Relaxed structures: amorphous SiO2/HfO2 with an oxide layer of 75% Ga and 25% Po

Each slab has the added oxide between SiO2 below and HfO2 above. Learned potentials melted, quenched and relaxed it. DFT then relaxed only its middle, for up to 12 steps.

A slab (Ga6Hf24O109Po2Si24), relaxed in r2SCAN:
165
Lattice="10.5 0 0 0 10.5 0 0 0 29" pbc="T T F"
O 1.528 5.65 5.358
O 10.086 7.745 5.457
O 7.409 8.107 5.546
O 4.692 8.739 5.499
O 2.846 0.21 5.607
O 0.362 1.265 5.633
O 2.357 2.89 5.559
O 3.949 4.829 5.983
Si 0.961 7.053 6.039
O 2.122 8.178 5.978
O 8.904 10.155 6.027
Si 1.901 1.433 6.121
Si 2.369 4.428 6.113
Si 8.849 8.543 6.178
Si 3.306 9.261 6.205
O 8.444 2.309 6.259
O 6.804 4.389 6.271
Si 5.981 8.136 6.309
Si 9.491 1.085 6.479
Si 5.364 5.053 6.753
O 5.612 6.641 6.792
Si 8.04 3.655 7.082
O 9.398 4.539 7.334
O 1.598 4.3 7.568
O 0.579 6.617 7.557
O 6.166 9.104 7.617
O 1.927 1.31 7.754
O 8.875 8.168 7.753
O 3.611 9.394 7.805
O 9.86 1.13 8.066
Si 0.256 5.11 8.072
O 5.057 4.369 8.184
O 7.438 3.297 8.559
Si 4.966 9.235 8.696
Si 0.757 1.27 8.87
Si 6.088 3.819 9.347
Si 8.693 8.129 9.343
O 10.47 4.961 9.637
O 4.705 7.923 9.64
O 5.511 10.473 9.572
O 7.953 6.747 9.684
O 0.869 10.48 9.821
O 0.881 2.546 9.85
O 7.798 9.305 9.974
O 5.406 2.547 10.066
O 2.137 8.165 10.14
O 10.096 8.2 10.112
O 6.369 4.971 10.483
Si 0.874 9.053 10.592
Si 6.77 10.354 10.597
Si 0.269 3.787 10.712
Si 3.532 7.64 10.744
O 7.697 1.168 10.882
Si 7.411 6.094 11.055
O 3.377 6.08 11.154
Si 4.555 2.251 11.419
O 3.418 3.387 11.363
O 3.852 0.759 11.526
O 9.513 3.091 11.493
O 1.241 4.506 11.783
Si 2.839 4.764 11.94
O 8.634 5.437 11.887
O 3.858 8.556 12.028
O 6.09 9.957 12.016
O 6.922 7.29 12.122
Po 9.243 1.226 12.163
O 0.842 9.404 12.154
Si 4.489 10.005 12.39
O 5.465 2.338 12.716
O 8.838 9.026 13.314
O 6.812 4.51 13.505
O 3.217 4.878 13.508
Si 8.294 5.109 13.466
Si 7.629 7.869 13.519
O 8.034 1.453 13.73
Ga 0.157 9.102 13.808
O 4.226 10.153 13.957
O 9.233 3.973 14.089
O 8.324 6.569 14.209
Hf 6.445 2.773 14.376
O 10.262 0.286 14.631
O 6.785 8.76 14.582
Ga 3.005 3.509 14.697
O 0.738 5.772 14.656
O 1.352 2.65 14.778
O 1.338 8.422 14.954
O 4.368 2.395 15.079
Ga 0.135 4.117 15.187
Hf 8.081 10.215 15.211
O 6.468 0.903 15.55
Po 2.237 6.708 15.465
Hf 4.519 0.531 15.657
Ga 1.031 1.07 15.739
O 6.451 3.768 16.132
O 2.774 4.581 16.143
O 9.165 8.884 16.219
O 2.589 0.232 16.291
O 10.274 3.753 16.868
O 8.266 0.481 17.485
O 0.454 0.981 17.505
O 1.575 6.393 17.515
O 4.614 0.23 17.756
O 4.693 5.894 17.777
Hf 6.191 4.42 17.881
Hf 9.822 9.665 17.861
O 8.065 5.331 18.005
Hf 2.901 4.688 18.118
O 1.232 9.063 18.133
Ga 2.857 9.975 18.122
O 4.318 3.296 18.362
Ga 9.721 4.424 18.396
O 6.609 2.744 18.944
O 1.579 3.521 18.936
O 6.552 8.04 18.943
O 9.67 8.076 19.109
O 3.283 8.38 19.118
Hf 8.055 1.41 19.238
Hf 4.829 1.553 19.257
Hf 0.828 1.799 19.302
Hf 8.065 6.849 19.336
Hf 4.841 7.144 19.345
Hf 1.247 7.34 19.26
O 9.52 2.844 19.353
O 2.773 0.753 19.595
O 10.066 5.692 19.723
O 9.816 0.302 19.791
O 2.848 5.893 19.796
O 6.378 0.388 19.867
O 6.311 5.616 19.86
O 1.111 1.617 21.433
O 4.612 1.615 21.435
O 8.114 1.618 21.434
O 1.114 6.865 21.432
O 4.613 6.866 21.43
O 8.112 6.868 21.432
O 1.117 4.339 21.628
O 4.615 4.339 21.629
O 8.115 4.34 21.628
O 1.119 9.59 21.63
O 4.615 9.589 21.63
O 8.115 9.591 21.629
Hf 2.868 0.204 21.92
Hf 6.365 0.204 21.919
Hf 9.867 0.204 21.917
Hf 2.865 5.454 21.916
Hf 6.365 5.454 21.916
Hf 9.866 5.454 21.915
Hf 1.115 2.867 23.017
Hf 4.615 2.869 23.019
Hf 8.116 2.869 23.017
Hf 1.116 8.117 23.016
Hf 4.615 8.116 23.017
Hf 8.114 8.118 23.016
O 2.863 1.576 23.389
O 6.365 1.576 23.389
O 9.865 1.572 23.389
O 2.865 4.017 23.446
O 6.366 4.016 23.443
O 9.865 4.013 23.44
O 2.867 6.825 23.386
O 6.363 6.824 23.386
O 9.864 6.822 23.387
O 2.866 9.266 23.448
O 6.365 9.265 23.445
O 9.866 9.262 23.44

A slab (Ga6Hf24O109Po2Si24), relaxed in r2SCAN:
165
Lattice="10.5 0 0 0 10.5 0 0 0 29" pbc="T T F"
O 2.196 9.582 5.325
O 3.457 1.497 5.464
O 4.907 9.695 5.484
O 2.229 6.995 5.61
O 3.56 4.339 5.707
O 10.252 8.343 5.84
Si 3.481 10.419 5.895
Si 1.383 8.343 6.044
O 7.583 8.795 6.095
Si 3.714 2.834 6.394
Si 2.72 5.62 6.374
O 10.402 2.577 6.605
Si 6.082 9.27 6.56
O 9.355 0.16 6.68
O 1.267 4.969 6.695
Si 9.071 9.065 6.751
O 5.261 2.635 6.914
O 6.335 0.138 7.375
Si 0.986 3.529 7.369
O 5.471 8.047 7.424
Si 9.438 1.567 7.461
O 2.467 2.821 7.491
O 3.37 10.364 7.536
O 7.912 2.169 7.614
O 3.667 6.087 7.62
O 1.453 8.596 7.65
Si 6.341 1.71 7.731
O 9.073 8.654 8.34
Si 4.519 7.212 8.433
Si 2.511 9.425 8.554
O 0.241 3.894 8.742
O 10.253 1.353 8.855
O 9.43 6.233 9.081
O 3.45 8.221 9.144
O 6.006 1.857 9.324
O 5.341 6.441 9.581
Si 9.044 7.707 9.606
O 1.743 10.254 9.67
Si 10.091 4.917 9.78
Si 0.654 0.883 10.101
O 7.538 7.736 10.157
O 1.512 2.156 10.603
O 8.911 4.195 10.677
Si 5.638 1.377 10.815
O 0.736 5.4 10.819
Si 6.338 6.885 10.767
O 9.998 8.225 10.778
O 4.052 1.609 11.033
O 5.974 10.299 11.014
O 10.242 0.274 11.296
O 6.864 5.578 11.544
Si 2.756 2.362 11.608
O 5.61 7.793 11.867
O 6.446 2.159 11.989
O 3.054 3.888 11.967
Si 8.239 4.868 12.004
Si 10.228 9.291 11.982
Si 5.505 9.357 12.257
Si 0.453 5.257 12.407
O 9.405 5.854 12.631
O 1.161 8.995 12.618
O 3.976 9.617 12.563
O 0.322 3.736 12.863
O 2.272 1.579 13.027
O 9.049 9.171 13.095
O 7.793 3.951 13.256
O 1.556 6.06 13.268
Si 6.613 2.826 13.461
Po 3.682 5.087 13.641
O 6.503 9.655 13.553
Ga 3.196 0.109 13.785
O 5.192 3.471 13.944
Ga 1.713 7.923 13.925
Ga 1.055 2.639 14.039
Si 7.861 8.924 14.164
O 3.449 7.41 14.278
O 7.519 7.356 14.4
O 7.278 1.895 14.638
O 4.571 0.974 14.664
O 2.564 3.629 14.869
O 10.304 1.834 15.029
O 2.135 9.852 15.027
O 0.58 7.685 15.361
Ga 3.903 2.435 15.52
O 4.596 5.461 15.525
Po 8.664 5.985 15.602
O 8.064 9.706 15.596
Hf 6.299 0.487 15.833
Hf 4.363 7.61 16.038
O 5.238 9.301 16.038
O 10.177 4.353 16.144
Hf 9.029 2.627 16.249
O 7.483 4.394 16.308
O 2.015 5.871 16.648
O 5.325 2.433 16.716
Si 1.364 7.326 16.734
Ga 1.831 10.492 16.696
O 2.627 1.706 16.799
Hf 5.382 4.538 17.149
O 8.183 7.209 17.145
O 2.705 8.299 17.169
O 7.58 1.314 17.322
O 5.581 6.718 17.333
Hf 1.478 4.016 17.364
O 0.126 10.338 17.368
O 10.428 2.463 17.745
O 0.147 7.593 17.772
Hf 8.992 9.141 17.782
O 3.546 3.857 17.867
O 7.065 9.32 18.312
O 2.212 0.088 18.759
O 4.777 0.104 18.811
Hf 3.677 1.892 18.803
O 0.894 4.955 18.877
O 6.208 5.044 18.905
Hf 6.902 7.098 18.878
Hf 0.283 1.077 19.11
Hf 6.999 0.732 19.239
O 9.013 0.111 19.311
O 8.643 5.594 19.349
Hf 3.47 8.986 19.266
Hf 10.46 6.518 19.47
Ga 7.616 4.121 19.569
O 8.853 7.963 19.624
O 1.852 2.394 19.666
O 5.494 2.35 19.674
O 8.43 2.517 19.692
O 5.163 7.892 19.701
O 1.834 7.814 19.768
O 0.038 9.324 21.34
O 3.534 9.323 21.339
O 7.036 9.324 21.341
O 0.038 4.076 21.358
O 3.537 4.074 21.359
O 7.039 4.076 21.358
O 0.039 1.553 21.549
O 3.542 1.55 21.548
O 7.041 1.552 21.55
O 0.038 6.798 21.541
O 3.539 6.798 21.542
O 7.038 6.797 21.541
Hf 1.791 2.667 21.844
Hf 5.29 2.666 21.845
Hf 8.789 2.668 21.844
Hf 1.789 7.915 21.824
Hf 5.289 7.915 21.824
Hf 8.789 7.913 21.824
Hf 0.04 0.078 22.927
Hf 3.54 0.076 22.927
Hf 7.041 0.078 22.928
Hf 0.038 5.334 22.937
Hf 3.538 5.335 22.938
Hf 7.038 5.334 22.939
O 1.787 4.042 23.313
O 5.288 4.043 23.312
O 8.787 4.042 23.313
O 1.79 9.289 23.292
O 5.287 9.289 23.291
O 8.792 9.287 23.292
O 1.79 1.228 23.364
O 5.292 1.227 23.366
O 8.79 1.227 23.366
O 1.788 6.484 23.357
O 5.288 6.485 23.359
O 8.788 6.484 23.359

A slab (Ga6Hf24O109Po2Si24), relaxed in r2SCAN:
165
Lattice="10.5 0 0 0 10.5 0 0 0 29" pbc="T T F"
O 2.8 1.732 5.275
O 3.78 4.45 5.368
O 2.109 9.531 5.507
O 5.702 6.305 5.623
O 2.849 6.98 5.7
Si 4.111 5.93 6.019
Si 3.501 2.99 6.057
O 8.087 7.658 6.093
Si 2.239 0.499 6.205
Si 1.842 8.138 6.349
O 0.204 7.961 6.405
O 4.866 2.257 6.547
O 8.111 5.045 6.496
Si 7.133 6.383 6.495
O 0.777 1.049 6.632
O 9.102 10.183 6.61
O 8.94 2.442 6.92
Si 9.228 8.556 6.863
Si 9.775 1.052 7.22
O 2.535 3.349 7.322
O 3.264 0.193 7.487
Si 8.142 3.76 7.521
O 4.159 5.885 7.643
O 6.579 3.515 7.799
O 2.259 8.384 7.918
Si 5.511 2.351 8.021
O 6.653 6.576 8.037
O 4.837 8.443 8.051
Si 3.508 9.333 8.381
Si 5.133 6.892 8.486
O 8.918 8.432 8.453
O 6.283 1.079 8.667
O 9.939 0.973 8.839
Si 2.794 3.078 8.891
O 8.663 4.085 9.032
O 4.367 2.756 9.09
O 1.882 1.834 9.382
O 6.915 9.104 9.828
Si 8.262 8.166 9.89
O 3.235 9.738 9.876
Si 6.635 0.218 10.034
Si 0.459 1.408 10.025
O 2.607 4.27 10.007
O 8.025 6.585 10.126
O 4.876 6.738 10.053
Si 8.468 5.043 10.372
O 7.866 0.844 10.821
O 10.407 2.722 10.784
O 5.341 0.267 11.027
O 9.977 5.228 11.08
O 9.195 8.664 11.13
O 0.422 0.257 11.151
Si 3.938 10.044 11.279
O 7.536 4.338 11.482
Si 2.916 4.497 11.596
Si 4.426 7.031 11.571
Ga 9.185 10.441 11.666
Si 0.039 3.909 11.832
O 3.11 6.112 11.841
O 4.062 8.557 11.932
O 3.002 0.49 12.158
O 4.196 3.747 12.249
O 1.55 4.093 12.383
O 5.615 6.599 12.553
Po 0.622 7.801 12.707
O 6.822 8.913 12.97
O 9.57 3.54 13.119
O 8.17 6.482 13.176
Ga 7.873 4.598 13.284
O 8.906 0.679 13.37
Si 6.794 7.346 13.353
Si 2.336 0.244 13.623
O 5.725 1.934 13.559
Si 4.873 3.309 13.692
O 1.752 9.224 13.701
O 9.702 8.533 13.839
O 1.297 1.466 13.988
Po 6.765 0.174 14.131
Ga 10.033 1.941 14.055
O 0.424 6.314 14.057
O 6.083 4.377 14.185
O 3.532 0.489 14.644
O 3.7 3.373 14.796
O 6.621 7.081 14.973
Hf 9.295 6.978 15.142
O 8.359 4.902 15.27
O 8.187 9.11 15.532
O 10.392 2.891 15.637
O 5.568 9.641 15.636
Hf 2.019 2.999 15.809
O 8.226 1.24 15.924
Ga 6.464 5.295 15.879
Ga 3.924 10.481 16.312
Si 8.649 10.281 16.562
O 0.171 7.031 16.68
Hf 8.702 3.179 16.784
Hf 6.536 8.242 16.77
O 2.329 1.553 17.032
O 5.411 6.447 17.05
O 2.744 9.269 16.962
O 6.822 4.054 17.25
O 2.217 4.397 17.159
O 8.165 7.011 17.156
O 10.116 10.103 17.207
O 4.763 0.921 17.621
Hf 1.318 8.24 17.677
O 7.548 9.923 17.728
O 9.665 4.55 17.899
O 9.317 2.09 18.425
O 2.618 6.927 18.459
Ga 4.458 7.146 18.535
O 5.474 8.654 18.497
Hf 9.334 6.426 18.658
Hf 2.95 1.564 18.932
Hf 6.07 0.284 19.089
O 4.038 3.306 19.058
Hf 2.559 4.821 19.054
O 10.244 8.256 19.077
O 6.537 2.277 19.198
Hf 6.017 4.071 19.228
Hf 9.744 10.259 19.285
O 1.477 3.023 19.41
Hf 10.128 3.502 19.594
O 1.017 0.454 19.735
O 0.622 5.48 19.729
O 7.896 5.49 19.736
O 4.501 5.687 19.71
O 4.264 0.446 19.941
O 7.963 0.276 19.961
O 2.649 4.327 21.477
O 6.149 4.326 21.479
O 9.649 4.328 21.48
O 2.65 9.575 21.477
O 6.149 9.576 21.478
O 9.648 9.577 21.477
O 2.65 1.603 21.673
O 6.15 1.603 21.675
O 9.649 1.604 21.674
O 2.65 6.853 21.675
O 6.151 6.853 21.674
O 9.651 6.855 21.671
Hf 0.898 0.491 21.959
Hf 4.4 0.49 21.962
Hf 7.898 0.492 21.962
Hf 0.899 5.741 21.962
Hf 4.399 5.741 21.962
Hf 7.9 5.74 21.962
Hf 2.65 3.076 23.061
Hf 6.149 3.078 23.063
Hf 9.65 3.077 23.063
Hf 2.65 8.327 23.062
Hf 6.151 8.325 23.062
Hf 9.65 8.326 23.06
O 0.902 4.371 23.434
O 4.396 4.371 23.435
O 7.896 4.373 23.437
O 0.898 9.621 23.433
O 4.399 9.621 23.435
O 7.898 9.621 23.435
O 0.899 1.93 23.485
O 4.399 1.931 23.486
O 7.9 1.932 23.487
O 0.898 7.18 23.487
O 4.4 7.18 23.487
O 7.902 7.18 23.487

A slab (Ga6Hf24O109Po2Si24), relaxed in r2SCAN:
165
Lattice="10.5 0 0 0 10.5 0 0 0 29" pbc="T T F"
O 2.996 5.014 5.121
O 5.366 3.873 5.522
O 5.246 6.572 5.461
Si 4.455 5.193 5.824
O 0.257 4.085 6.085
O 7.318 8.254 6.056
Si 1.819 4.564 6.188
O 7.016 1.911 6.26
O 10.146 8.079 6.41
Si 5.887 7.631 6.546
O 3.101 0.407 6.642
O 2.465 3.141 6.709
Si 5.922 2.995 6.782
O 4.772 8.794 6.799
O 1.563 6.036 6.852
Si 8.675 8.676 6.894
O 8.685 10.321 6.943
O 2.119 8.527 7.228
Si 8.118 1.306 7.294
Si 0.922 7.451 7.291
Si 3.167 1.871 7.39
O 9.255 2.443 7.405
Si 3.418 9.474 7.375
O 4.739 2.2 7.538
Si 10.026 3.853 7.539
O 4.248 5.209 7.482
O 6.521 4.073 7.873
O 9.201 5.213 7.939
O 6.17 6.789 7.92
O 8.483 7.932 8.319
Si 5.619 5.339 8.392
O 7.323 1.287 8.709
O 0.644 3.569 8.693
O 2.486 1.594 8.845
Si 9.276 6.598 8.838
O 0.328 7.123 8.784
O 3.622 9.763 8.978
O 1.197 10.002 9.732
Si 2.628 0.267 9.762
O 5.333 5.132 9.966
O 9.129 10.334 10.098
Si 7.647 0.528 10.181
O 8.532 6.365 10.214
Si 0.432 3.983 10.277
O 6.619 9.835 10.626
O 9.348 3.98 10.696
O 0.94 5.508 10.662
Si 10.488 9.782 10.765
O 1.126 2.788 11.145
O 5.805 7.341 11.081
O 3.166 0.641 11.237
O 10.425 8.212 11.168
O 7.667 1.605 11.396
Si 8.654 5.274 11.399
Si 5.768 5.769 11.399
Si 0.421 6.745 11.674
Si 6.185 8.756 11.778
O 7.16 5.084 11.918
O 0.42 0.236 12.029
Si 0.606 1.819 12.375
O 9.67 5.998 12.441
O 4.747 5.356 12.6
O 4.856 9.25 12.575
O 1.605 7.125 12.703
Si 8.237 1.664 12.943
O 9.725 2.372 12.927
Po 3.414 3.244 12.932
O 7.243 8.346 12.923
O 1.897 4.613 13.225
Po 3.339 10.384 13.202
O 1.868 1.865 13.422
O 8.43 0.202 13.553
O 4.471 1.455 13.611
O 7.37 2.677 13.831
Si 1.856 6.067 13.914
Ga 7.648 9.31 14.38
Ga 4.923 5.614 14.456
O 3.249 6.52 14.65
O 3.892 3.921 14.817
O 0.711 6.134 15.011
O 6.424 4.928 15.218
O 5.544 7.232 15.362
O 4.199 9.937 15.407
Hf 7.606 3.314 15.676
O 1.851 8.625 15.731
O 8.312 8.106 15.764
O 0.953 3.416 15.857
O 6.922 10.161 15.909
Hf 3.724 8.082 15.975
O 9.134 2.08 16.138
O 8.758 5.139 16.101
Ga 5.333 0.56 16.252
O 6.04 2.231 16.311
Hf 7.22 6.48 16.308
Ga 2.894 3.663 16.422
Hf 0.187 5.332 16.674
Si 0.011 2.503 16.847
O 3.462 2.007 16.994
Ga 8.15 9.47 17.119
Ga 0.84 8.888 17.152
O 0.886 1.353 17.526
O 9.859 9.909 17.457
O 1.956 4.81 17.612
O 0.181 7.145 17.693
O 4.288 4.363 17.778
O 7.187 3.946 17.89
O 3.901 7.683 17.854
O 10.001 3.64 17.985
O 5.114 0.565 18.202
Hf 5.441 2.818 18.179
O 6.717 6.948 18.152
Hf 2.826 0.963 18.592
O 1.8 9.692 18.578
O 7.566 9.699 18.805
Hf 0.03 0.356 19.339
Hf 5.151 7.307 19.275
Hf 8.449 3.629 19.414
Hf 2.874 4.399 19.425
O 6.739 2.19 19.681
O 3.967 2.454 19.71
Hf 0.096 6.999 19.696
O 1.51 1.611 19.85
Hf 6.366 0.204 19.853
O 9.258 5.533 19.937
O 9.345 1.905 19.955
O 4.338 5.622 20.033
O 1.523 5.747 19.972
O 10.053 8.98 20.067
O 4.998 9.128 20.075
O 8.048 0.324 21.649
O 8.062 7.312 21.646
O 2.797 0.324 21.66
O 2.798 3.802 21.659
O 8.049 3.801 21.651
O 2.811 7.312 21.655
O 0.089 7.311 21.846
O 5.337 7.312 21.843
O 0.078 0.315 21.856
O 5.326 0.314 21.855
O 0.079 3.808 21.857
O 5.327 3.808 21.855
Hf 4.21 2.062 22.146
Hf 9.462 2.06 22.139
Hf 4.222 5.56 22.137
Hf 9.474 5.559 22.133
Hf 4.222 9.062 22.139
Hf 9.474 9.061 22.131
Hf 1.552 0.312 23.247
Hf 6.805 0.313 23.238
Hf 1.553 3.807 23.246
Hf 6.805 3.807 23.239
Hf 1.56 7.31 23.24
Hf 6.811 7.31 23.231
O 2.848 2.063 23.628
O 8.099 2.062 23.619
O 2.856 5.56 23.61
O 8.106 5.559 23.601
O 2.856 9.063 23.611
O 8.107 9.064 23.6
O 0.404 2.06 23.669
O 5.657 2.062 23.668
O 0.415 5.564 23.664
O 5.666 5.565 23.659
O 0.414 9.057 23.662
O 5.668 9.059 23.661

A slab (Ga6Hf24O109Po2Si24), relaxed in r2SCAN:
165
Lattice="10.5 0 0 0 10.5 0 0 0 29" pbc="T T F"
O 10.183 8.895 5.259
O 0.717 1.18 5.482
O 9.416 6.224 5.53
O 10.373 3.712 5.608
O 7.665 4.291 5.88
O 4.187 0.811 5.977
O 5.076 3.48 6.022
Si 9.2 7.764 6.025
Si 0.645 10.102 5.954
O 7.568 8.087 6.079
O 2.205 9.547 6.11
O 2.51 2.918 6.159
Si 9.216 4.729 6.184
Si 0.905 2.618 6.285
O 4.89 8.663 6.432
Si 3.995 2.358 6.551
Si 6.223 4.49 6.628
O 5.842 6.102 6.59
Si 3.746 9.859 6.651
Si 6.169 7.696 6.888
O 10.27 10.38 7.288
O 9.73 7.758 7.56
O 9.373 4.705 7.814
O 0.59 2.769 7.905
O 4.166 2.169 8.171
O 6.368 3.982 8.156
Si 9.988 9.17 8.302
O 3.679 10.112 8.271
O 6.127 0.39 8.453
O 6.428 7.874 8.511
Si 10.389 3.931 8.827
Si 4.596 0.791 8.934
O 0.977 9.071 8.922
O 8.571 9.499 8.979
O 0.992 5.119 9.224
Si 7.552 0.239 9.284
O 8.382 1.611 9.321
Si 6.096 4.243 9.754
O 5.861 5.815 10.024
Si 6.241 7.379 10.039
O 10.104 3.369 10.299
O 4.841 3.385 10.418
Si 1.105 8.537 10.429
O 4.577 0.648 10.552
O 7.422 3.896 10.593
Si 1.587 5.628 10.63
O 2.077 7.22 10.566
O 4.887 8.084 10.674
O 7.104 0.042 10.865
O 7.483 7.913 10.884
O 10.135 8.111 10.895
O 2.847 4.735 11.084
O 1.874 9.781 11.184
O 2.467 2.032 11.276
Po 8.625 2.457 11.273
Si 3.522 3.312 11.397
Si 5.771 0.45 11.658
O 0.547 5.617 11.838
Si 8.802 7.875 11.868
Si 1.723 0.741 11.984
O 0.153 0.962 12.281
O 6.13 1.856 12.359
O 8.623 6.406 12.436
Po 3.92 8.43 12.364
O 5.303 9.871 12.778
O 9.28 3.844 12.916
O 4.027 3.232 12.984
O 9.002 9.011 12.978
Si 0.128 4.728 13.11
O 2.557 0.27 13.334
O 6.441 4.291 13.351
Si 5.603 2.957 13.478
O 1.41 3.815 13.465
O 4.641 7.027 13.624
Ga 9.694 0.025 13.692
Hf 7.976 5.371 14.015
O 8.178 0.866 14.194
O 10.203 5.711 14.366
O 2.275 6.823 14.787
O 7.39 7.022 14.848
Si 2.098 0.337 14.928
O 5.611 2.236 14.9
O 0.504 0.133 15.003
Hf 2.59 3.632 14.989
Si 3.85 6.541 15.024
O 4.064 4.956 15.271
O 2.627 1.765 15.447
Hf 6.867 0.799 15.608
O 8.204 4.377 15.795
O 5.944 9.531 15.85
O 2.798 9.711 15.887
Hf 0.689 6.487 15.966
Ga 6.308 7.662 16.059
O 1.109 4.249 16.174
O 4.502 7.383 16.244
O 0.25 8.31 16.529
O 8.104 0.574 17.11
O 5.444 1.133 17.433
Hf 4.44 9.856 17.354
O 2.095 6.119 17.517
O 6.857 6.422 17.496
Hf 8.162 4.744 17.633
O 9.981 5.878 17.721
Hf 1.319 9.475 17.694
O 2.667 0.565 18.014
O 3.121 3.69 18.056
O 6.519 3.633 18.229
Hf 1.011 4.287 18.176
O 9.52 3.356 18.427
O 3.108 8.646 18.353
Ga 8.681 10.024 18.424
O 5.805 8.821 18.461
Ga 4.809 4.359 18.563
O 10.441 0.171 18.684
O 8.464 8.346 19.09
Hf 6.242 1.73 19.174
Hf 2.646 6.949 19.184
O 0.875 8.099 19.237
Hf 3.105 1.98 19.274
Hf 6.641 7.291 19.259
Ga 9.937 1.86 19.405
O 1.192 2.585 19.439
Ga 9.843 6.996 19.362
O 4.668 5.984 19.491
O 8.108 0.822 19.735
O 8.214 5.836 19.728
O 4.669 0.506 19.772
O 1.162 5.547 19.805
O 4.779 3.03 19.866
O 2.901 1.666 21.376
O 6.401 1.663 21.376
O 9.907 1.668 21.378
O 2.9 6.915 21.374
O 6.404 6.912 21.372
O 9.912 6.917 21.375
O 2.898 4.388 21.573
O 6.4 4.385 21.569
O 9.901 4.388 21.569
O 2.902 9.638 21.575
O 6.401 9.635 21.57
O 9.903 9.638 21.574
Hf 8.151 0.25 21.861
Hf 1.153 0.253 21.862
Hf 4.651 0.252 21.861
Hf 1.15 5.505 21.858
Hf 4.649 5.5 21.854
Hf 8.15 5.5 21.857
Hf 2.897 2.915 22.961
Hf 6.398 2.914 22.961
Hf 9.901 2.917 22.961
Hf 2.902 8.164 22.961
Hf 6.401 8.162 22.959
Hf 9.904 8.166 22.963
O 1.151 1.623 23.334
O 4.649 1.618 23.334
O 8.147 1.619 23.332
O 1.151 6.871 23.335
O 4.652 6.867 23.328
O 8.152 6.869 23.328
O 1.147 4.066 23.388
O 4.65 4.06 23.382
O 8.149 4.061 23.384
O 1.153 9.314 23.391
O 4.653 9.308 23.386
O 8.15 9.31 23.387
